Relaxed surfaces of Si20Hf10NbTaAs4 (P-1)

Miller indices refer to the conventional cell with roughly a = 22.6 Å, b = 7.2 Å, c = 7.2 Å, alpha = 90.0°, beta = 90.4°, gamma = 90.1°. A slab's termination, or an adsorbate's site, needn't be the most stable one. Unless it was free, the lattice is the bulk crystal's, which may come from another functional.

A (100) slab (8 As, 20 Hf, 2 Nb, 40 Si and 2 Ta atoms), relaxed in r2SCAN:
72
Lattice="7.2307 0 0 0.0017 7.2321 0 0 0 35.8859" pbc="T T F"
As 2.616 2.633 7.589
As 6.211 2.633 7.589
As 2.617 6.228 7.589
As 6.212 6.228 7.589
Hf 4.413 0.814 8.437
Hf 0.799 4.43 8.437
Nb 0.797 0.814 8.627
Ta 4.414 4.43 8.643
Si 2.603 0.814 10.587
Si 6.223 0.814 10.587
Si 0.798 2.619 10.586
Si 4.414 2.622 10.591
Si 2.606 4.43 10.592
Si 6.222 4.43 10.592
Si 0.799 6.241 10.586
Si 4.414 6.239 10.591
Hf 2.605 2.622 12.71
Hf 6.222 2.622 12.709
Hf 2.606 6.239 12.709
Hf 6.223 6.239 12.71
Si 0.798 0.814 13.462
Si 4.413 0.815 13.48
Si 0.799 4.431 13.48
Si 4.414 4.431 13.459
Si 2.603 0.814 15.03
Si 6.224 0.815 15.03
Si 2.61 4.431 15.029
Si 6.219 4.431 15.029
Hf 0.799 2.623 15.825
Hf 4.413 2.623 15.825
Hf 0.799 6.239 15.825
Hf 4.415 6.238 15.825
Si 0.798 0.815 17.94
Si 4.414 0.815 17.938
Si 2.606 2.623 17.946
Si 6.222 2.623 17.947
Si 0.799 4.431 17.939
Si 4.414 4.431 17.94
Si 2.607 6.239 17.948
Si 6.223 6.239 17.946
Hf 2.605 0.815 20.061
Hf 6.222 0.815 20.061
Hf 2.607 4.431 20.061
Hf 6.222 4.431 20.061
Si 0.802 2.623 20.857
Si 4.411 2.623 20.857
Si 0.797 6.239 20.856
Si 4.418 6.239 20.856
Si 2.607 2.623 22.427
Si 6.222 2.623 22.406
Si 2.607 6.239 22.406
Si 6.223 6.239 22.423
Hf 0.798 0.814 23.176
Hf 4.414 0.814 23.177
Hf 0.799 4.432 23.177
Hf 4.415 4.432 23.176
Si 2.606 0.815 25.295
Si 6.222 0.812 25.3
Si 0.798 2.623 25.294
Si 4.415 2.623 25.294
Si 2.607 4.432 25.295
Si 6.223 4.434 25.3
Si 0.798 6.24 25.298
Si 4.417 6.24 25.299
Ta 2.607 2.623 27.243
Nb 6.223 6.24 27.259
Hf 6.222 2.623 27.449
Hf 2.608 6.239 27.449
As 0.809 0.826 28.297
As 4.404 0.826 28.297
As 0.81 4.421 28.297
As 4.405 4.421 28.297

A (100) slab with H added as an adsorbate (8 As, 1 H, 20 Hf, 2 Nb, 40 Si and 2 Ta atoms), relaxed in r2SCAN with the first 56 atoms held:
73
Lattice="7.2307 0 0 0.0017 7.2321 0 0 0 35.8859" pbc="T T F"
As 2.616 2.633 6.339
As 6.211 2.633 6.339
As 2.617 6.228 6.339
As 6.212 6.228 6.339
Hf 4.413 0.814 7.187
Hf 0.799 4.43 7.187
Nb 0.797 0.814 7.377
Ta 4.414 4.43 7.393
Si 2.603 0.814 9.337
Si 6.223 0.814 9.337
Si 0.798 2.619 9.336
Si 4.414 2.622 9.341
Si 2.606 4.43 9.342
Si 6.222 4.43 9.342
Si 0.799 6.241 9.336
Si 4.414 6.239 9.341
Hf 2.605 2.622 11.46
Hf 6.222 2.622 11.459
Hf 2.606 6.239 11.459
Hf 6.223 6.239 11.46
Si 0.798 0.814 12.212
Si 4.413 0.815 12.23
Si 0.799 4.431 12.23
Si 4.414 4.431 12.209
Si 2.603 0.814 13.78
Si 6.224 0.815 13.78
Si 2.61 4.431 13.779
Si 6.219 4.431 13.779
Hf 0.799 2.623 14.575
Hf 4.413 2.623 14.575
Hf 0.799 6.239 14.575
Hf 4.415 6.238 14.575
Si 0.798 0.815 16.69
Si 4.414 0.815 16.688
Si 2.606 2.623 16.696
Si 6.222 2.623 16.697
Si 0.799 4.431 16.689
Si 4.414 4.431 16.69
Si 2.607 6.239 16.698
Si 6.223 6.239 16.696
Hf 2.605 0.815 18.811
Hf 6.222 0.815 18.811
Hf 2.607 4.431 18.811
Hf 6.222 4.431 18.811
Si 0.802 2.623 19.607
Si 4.411 2.623 19.607
Si 0.797 6.239 19.606
Si 4.418 6.239 19.606
Si 2.607 2.623 21.177
Si 6.222 2.623 21.156
Si 2.607 6.239 21.156
Si 6.223 6.239 21.173
Hf 0.798 0.814 21.926
Hf 4.414 0.814 21.927
Hf 0.799 4.432 21.927
Hf 4.415 4.432 21.926
Si 0.8 2.622 24.046
Si 2.608 4.43 24.05
Si 2.607 0.822 24.052
Si 6.222 0.806 24.054
Si 4.408 2.623 24.051
Si 6.221 4.436 24.055
Si 0.796 6.24 24.051
Si 4.423 6.238 24.053
Ta 2.582 2.648 26.025
Nb 6.245 6.217 26.04
Hf 6.242 2.641 26.162
Hf 2.588 6.221 26.162
As 0.808 0.826 27.073
As 4.401 0.827 27.084
As 0.807 4.423 27.086
As 4.403 4.421 27.067
H 4.391 0.835 28.594

A (100) slab with OH added as an adsorbate (8 As, 1 H, 20 Hf, 2 Nb, 1 O, 40 Si and 2 Ta atoms), relaxed in r2SCAN with the first 56 atoms held:
74
Lattice="7.2307 0 0 0.0017 7.2321 0 0 0 35.8859" pbc="T T F"
As 2.616 2.633 6.339
As 6.211 2.633 6.339
As 2.617 6.228 6.339
As 6.212 6.228 6.339
Hf 4.413 0.814 7.187
Hf 0.799 4.43 7.187
Nb 0.797 0.814 7.377
Ta 4.414 4.43 7.393
Si 2.603 0.814 9.337
Si 6.223 0.814 9.337
Si 0.798 2.619 9.336
Si 4.414 2.622 9.341
Si 2.606 4.43 9.342
Si 6.222 4.43 9.342
Si 0.799 6.241 9.336
Si 4.414 6.239 9.341
Hf 2.605 2.622 11.46
Hf 6.222 2.622 11.459
Hf 2.606 6.239 11.459
Hf 6.223 6.239 11.46
Si 0.798 0.814 12.212
Si 4.413 0.815 12.23
Si 0.799 4.431 12.23
Si 4.414 4.431 12.209
Si 2.603 0.814 13.78
Si 6.224 0.815 13.78
Si 2.61 4.431 13.779
Si 6.219 4.431 13.779
Hf 0.799 2.623 14.575
Hf 4.413 2.623 14.575
Hf 0.799 6.239 14.575
Hf 4.415 6.238 14.575
Si 0.798 0.815 16.69
Si 4.414 0.815 16.688
Si 2.606 2.623 16.696
Si 6.222 2.623 16.697
Si 0.799 4.431 16.689
Si 4.414 4.431 16.69
Si 2.607 6.239 16.698
Si 6.223 6.239 16.696
Hf 2.605 0.815 18.811
Hf 6.222 0.815 18.811
Hf 2.607 4.431 18.811
Hf 6.222 4.431 18.811
Si 0.802 2.623 19.607
Si 4.411 2.623 19.607
Si 0.797 6.239 19.606
Si 4.418 6.239 19.606
Si 2.607 2.623 21.177
Si 6.222 2.623 21.156
Si 2.607 6.239 21.156
Si 6.223 6.239 21.173
Hf 0.798 0.814 21.926
Hf 4.414 0.814 21.927
Hf 0.799 4.432 21.927
Hf 4.415 4.432 21.926
Si 0.799 2.621 24.048
Si 2.609 4.429 24.049
Si 2.609 0.822 24.052
Si 6.22 0.806 24.056
Si 4.409 2.622 24.053
Si 6.219 4.435 24.057
Si 0.795 6.242 24.051
Si 4.424 6.24 24.053
Ta 2.578 2.651 26.02
Nb 6.248 6.215 26.037
Hf 6.245 2.642 26.166
Hf 2.584 6.218 26.155
As 4.401 0.825 27.039
As 0.814 0.827 27.09
As 0.808 4.425 27.095
As 4.401 4.423 27.071
O 4.471 0.896 28.85
H 3.759 0.36 29.22

A (100) slab with OH added as an adsorbate (8 As, 1 H, 20 Hf, 2 Nb, 1 O, 40 Si and 2 Ta atoms), relaxed in r2SCAN with the first 56 atoms held:
74
Lattice="7.2307 0 0 0.0017 7.2321 0 0 0 35.8859" pbc="T T F"
As 2.616 2.633 6.339
As 6.211 2.633 6.339
As 2.617 6.228 6.339
As 6.212 6.228 6.339
Hf 4.413 0.814 7.187
Hf 0.799 4.43 7.187
Nb 0.797 0.814 7.377
Ta 4.414 4.43 7.393
Si 2.603 0.814 9.337
Si 6.223 0.814 9.337
Si 0.798 2.619 9.336
Si 4.414 2.622 9.341
Si 2.606 4.43 9.342
Si 6.222 4.43 9.342
Si 0.799 6.241 9.336
Si 4.414 6.239 9.341
Hf 2.605 2.622 11.46
Hf 6.222 2.622 11.459
Hf 2.606 6.239 11.459
Hf 6.223 6.239 11.46
Si 0.798 0.814 12.212
Si 4.413 0.815 12.23
Si 0.799 4.431 12.23
Si 4.414 4.431 12.209
Si 2.603 0.814 13.78
Si 6.224 0.815 13.78
Si 2.61 4.431 13.779
Si 6.219 4.431 13.779
Hf 0.799 2.623 14.575
Hf 4.413 2.623 14.575
Hf 0.799 6.239 14.575
Hf 4.415 6.238 14.575
Si 0.798 0.815 16.69
Si 4.414 0.815 16.688
Si 2.606 2.623 16.696
Si 6.222 2.623 16.697
Si 0.799 4.431 16.689
Si 4.414 4.431 16.69
Si 2.607 6.239 16.698
Si 6.223 6.239 16.696
Hf 2.605 0.815 18.811
Hf 6.222 0.815 18.811
Hf 2.607 4.431 18.811
Hf 6.222 4.431 18.811
Si 0.802 2.623 19.607
Si 4.411 2.623 19.607
Si 0.797 6.239 19.606
Si 4.418 6.239 19.606
Si 2.607 2.623 21.177
Si 6.222 2.623 21.156
Si 2.607 6.239 21.156
Si 6.223 6.239 21.173
Hf 0.798 0.814 21.926
Hf 4.414 0.814 21.927
Hf 0.799 4.432 21.927
Hf 4.415 4.432 21.926
Si 2.602 0.798 24.045
Si 6.228 0.838 24.038
Si 4.425 2.62 24.042
Si 2.625 4.411 24.022
Si 4.396 6.24 24.049
Si 0.803 2.629 24.075
Si 6.219 4.45 24.103
Si 0.76 6.217 24.097
Ta 2.705 2.562 26.02
Nb 6.102 6.322 26.055
Hf 6.176 2.594 26.206
Hf 2.618 6.201 26.173
O 1.723 4.213 26.908
As 0.826 0.84 27.047
As 4.36 0.829 27.101
As 4.328 4.503 27.36
H 1.676 4.111 27.868
As 6.538 4.659 28.025

A (100) slab with OH added as an adsorbate (8 As, 1 H, 20 Hf, 2 Nb, 1 O, 40 Si and 2 Ta atoms), relaxed in r2SCAN with the first 56 atoms held:
74
Lattice="7.2307 0 0 0.0017 7.2321 0 0 0 35.8859" pbc="T T F"
As 2.616 2.633 6.339
As 6.211 2.633 6.339
As 2.617 6.228 6.339
As 6.212 6.228 6.339
Hf 4.413 0.814 7.187
Hf 0.799 4.43 7.187
Nb 0.797 0.814 7.377
Ta 4.414 4.43 7.393
Si 2.603 0.814 9.337
Si 6.223 0.814 9.337
Si 0.798 2.619 9.336
Si 4.414 2.622 9.341
Si 2.606 4.43 9.342
Si 6.222 4.43 9.342
Si 0.799 6.241 9.336
Si 4.414 6.239 9.341
Hf 2.605 2.622 11.46
Hf 6.222 2.622 11.459
Hf 2.606 6.239 11.459
Hf 6.223 6.239 11.46
Si 0.798 0.814 12.212
Si 4.413 0.815 12.23
Si 0.799 4.431 12.23
Si 4.414 4.431 12.209
Si 2.603 0.814 13.78
Si 6.224 0.815 13.78
Si 2.61 4.431 13.779
Si 6.219 4.431 13.779
Hf 0.799 2.623 14.575
Hf 4.413 2.623 14.575
Hf 0.799 6.239 14.575
Hf 4.415 6.238 14.575
Si 0.798 0.815 16.69
Si 4.414 0.815 16.688
Si 2.606 2.623 16.696
Si 6.222 2.623 16.697
Si 0.799 4.431 16.689
Si 4.414 4.431 16.69
Si 2.607 6.239 16.698
Si 6.223 6.239 16.696
Hf 2.605 0.815 18.811
Hf 6.222 0.815 18.811
Hf 2.607 4.431 18.811
Hf 6.222 4.431 18.811
Si 0.802 2.623 19.607
Si 4.411 2.623 19.607
Si 0.797 6.239 19.606
Si 4.418 6.239 19.606
Si 2.607 2.623 21.177
Si 6.222 2.623 21.156
Si 2.607 6.239 21.156
Si 6.223 6.239 21.173
Hf 0.798 0.814 21.926
Hf 4.414 0.814 21.927
Hf 0.799 4.432 21.927
Hf 4.415 4.432 21.926
Si 6.202 0.791 24.025
Si 4.434 2.619 24.044
Si 2.6 4.455 24.034
Si 4.405 6.233 24.046
Si 2.608 0.83 24.101
Si 0.832 2.599 24.096
Si 6.226 4.419 24.052
Si 0.79 6.244 24.079
Ta 2.722 2.704 26.043
Nb 6.112 6.182 26.033
Hf 6.197 2.572 26.175
Hf 2.642 6.198 26.2
O 7.087 0.653 26.944
As 0.791 4.42 27.042
As 4.45 4.428 27.099
As 4.477 0.888 27.366
H 7.015 0.556 27.903
As 2.24 1.049 27.975
